Relaxed structures from a DFT study of the aqueous cleavage of the Si-N bond of Si(NH2)3-NH2 (a cluster model of silicon nitride) by H3PO4; 3 further explicit waters

They can include metastable forms and fragments. Learned potentials proposed many of the starting structures.

The reactants' complex (17 H, 4 N, 7 O, 1 P and 1 Si atoms, singlet), relaxed in B3LYP-D4 in a continuum of water:
30
pbc="F F F"
N -1.927 0.422 1.397
Si -1.454 -1.025 0.61
N -2.822 -1.979 0.312
N -0.023 -1.568 1.39
N -0.828 -0.685 -1.068
O 0.281 4.293 -1.103
P 0.141 2.932 -0.506
O 1.036 2.853 0.816
O -1.376 2.794 0.006
O 0.459 1.73 -1.379
O 2.67 0.236 -1.278
O 1.483 -2.185 -1.769
O 1.985 0.471 1.41
H -1.403 0.7 2.227
H 2.03 -1.376 -1.619
H -3.476 -2.189 1.064
H -2.81 -2.726 -0.381
H -0.099 -1.779 2.387
H 0.504 -2.318 0.938
H -0.079 -1.358 -1.361
H -1.566 -0.72 -1.78
H -2.924 0.577 1.549
H 1.346 1.925 1.069
H 1.273 -0.217 1.432
H -0.372 0.267 -1.152
H 1.912 0.873 -1.393
H -1.574 1.928 0.465
H 1.757 -2.807 -1.078
H 3.424 0.617 -1.751
H 2.43 0.317 0.547

The products' complex (17 H, 4 N, 7 O, 1 P and 1 Si atoms, singlet), relaxed in B3LYP-D4 in a continuum of water:
30
pbc="F F F"
N 1.73 -0.384 2.507
Si 1.116 -0.336 0.943
N 0.955 -1.891 0.312
N 2.244 0.464 -0.26
N -2.289 -1.957 -0.929
O -0.769 2.786 -0.277
P -1.253 1.369 -0.037
O -2.565 1.269 0.72
O -1.231 0.503 -1.305
O -0.145 0.694 0.973
O -3.107 -1.169 1.668
O 0.946 0.111 -2.752
O 1.825 3.232 0.119
H -3.085 -2.152 -1.543
H 1.613 0.383 3.163
H 0.904 -2.071 -0.688
H 0.528 -2.638 0.854
H 2.268 1.502 -0.115
H 3.206 0.11 -0.207
H -2.614 -1.889 0.061
H -1.599 -2.709 -1.022
H 2.469 -1.026 2.781
H 0.845 3.123 -0.053
H 1.913 0.325 -1.246
H -1.851 -1.016 -1.169
H -2.468 -1.359 2.371
H 0.086 0.315 -2.284
H 1.084 0.843 -3.371
H -2.904 -0.233 1.378
H 2.147 3.805 -0.593

An intermediate (17 H, 4 N, 7 O, 1 P and 1 Si atoms, singlet), relaxed in B3LYP-D4 in a continuum of water:
30
pbc="F F F"
N 1.518 1.481 -0.499
Si 0.821 -0.337 -0.633
N -0.14 0.119 -2.015
N 0.043 -2.136 -0.69
N 2.403 -0.979 -0.669
O -1.95 -0.187 2.292
P -0.805 0.687 1.847
O 0.051 1.303 2.918
O -1.345 1.889 0.935
O 0.106 -0.177 0.878
O -2.71 0.851 -1.105
O 2.611 1.776 2.205
O -2.788 -1.642 0.181
H 2.051 1.611 0.382
H 0.76 2.171 -0.47
H 0.154 0.932 -2.554
H -1.834 0.629 -1.523
H 0.198 -2.641 -1.569
H 0.421 -2.727 0.057
H 2.612 -1.971 -0.733
H 3.246 -0.413 -0.668
H 2.131 1.749 -1.275
H 1.689 1.588 2.527
H -0.977 -2.093 -0.526
H -0.413 -0.615 -2.668
H -1.951 1.576 0.197
H 3.13 1.002 2.468
H -2.541 -1.185 1.03
H -2.98 -0.013 -0.721
H -3.511 -2.247 0.402

An intermediate (17 H, 4 N, 7 O, 1 P and 1 Si atoms, singlet), relaxed in B3LYP-D4 in a continuum of water:
30
pbc="F F F"
N -0.63 1.197 -1.463
Si 0.069 1.021 0.262
N 1.836 1.265 -0.511
N -1.717 0.67 0.892
N 0.209 2.422 1.196
O 0.545 -0.491 0.687
P 0.042 -2.054 0.656
O -0.156 -2.441 2.113
O 1.182 -2.794 -0.032
O -1.253 -2.04 -0.157
O -1.263 -0.458 3.533
O -0.674 -1.312 -2.676
O 2.072 -1.256 -2.02
H -1.586 1.572 -1.473
H -0.082 1.823 -2.064
H 2.051 0.477 -1.153
H 1.993 2.142 -1.02
H -2.405 1.418 0.758
H -1.69 0.436 1.905
H 1.036 3.012 1.217
H -0.511 2.748 1.835
H -0.677 0.271 -1.978
H -0.94 -1.701 -1.796
H -2.07 -0.185 0.434
H 2.551 1.224 0.223
H -2.046 -0.805 3.986
H 0.303 -1.39 -2.677
H 1.829 -1.886 -1.277
H -0.866 -1.243 3.057
H 2.846 -1.642 -2.456

An intermediate (17 H, 4 N, 7 O, 1 P and 1 Si atoms, singlet), relaxed in B3LYP-D4 in a continuum of water:
30
pbc="F F F"
N 0.442 -1.816 -1.232
Si -0.735 -0.701 -0.158
N -2.119 -1.442 -0.786
N 0.046 -1.463 1.359
N -1.766 0.437 1.005
O 2.129 1.966 -0.937
P 0.73 2.024 -0.339
O 0.719 2.009 1.19
O -0.158 3.101 -0.943
O 0.049 0.598 -0.784
O 3.028 -0.532 -0.639
O -2.768 2.544 -0.736
O 2.305 0.013 2.038
H 0.364 -2.829 -1.088
H 0.269 -1.652 -2.229
H -3.066 -1.182 -0.525
H -2.103 -2.169 -1.496
H -0.575 -1.467 2.177
H 0.33 -2.441 1.226
H -2.403 -0.034 1.655
H -1.121 1.029 1.55
H 1.43 -1.542 -1.071
H 1.802 0.84 1.796
H 0.92 -0.945 1.665
H -2.324 1.103 0.434
H 2.761 0.417 -0.824
H -1.806 2.789 -0.861
H -3.057 2.216 -1.6
H 3.892 -0.655 -1.059
H 2.783 -0.216 1.213

An intermediate (17 H, 4 N, 7 O, 1 P and 1 Si atoms, singlet), relaxed in B3LYP-D4 in a continuum of water:
30
pbc="F F F"
N 0.253 1.579 -0.657
Si -0.324 -0.189 -0.097
N 1.222 -0.618 0.694
N 0.365 -0.855 -1.804
N -0.967 0.644 1.543
O -1.92 0.155 -0.868
P -2.563 -1.287 -0.539
O -2.838 -2.081 -1.782
O -3.707 -1.183 0.443
O -1.2 -1.726 0.2
O 2.707 0.938 -2.205
O 3.398 1.043 0.419
O -2.833 -1.153 2.986
H 1.046 1.548 -1.319
H -0.506 2.092 -1.117
H 2.603 0.44 0.576
H 1.135 -0.781 1.699
H 0.472 -1.873 -1.78
H 1.278 -0.457 -2.069
H -1.626 1.404 1.347
H -1.486 -0.022 2.144
H 0.575 2.163 0.121
H 4.166 0.536 0.723
H -0.278 -0.654 -2.575
H 1.638 -1.473 0.319
H 3.155 1.553 -2.803
H -0.223 1.045 2.123
H -3.446 -0.632 3.525
H 3.152 1.029 -1.326
H -3.246 -1.186 2.081
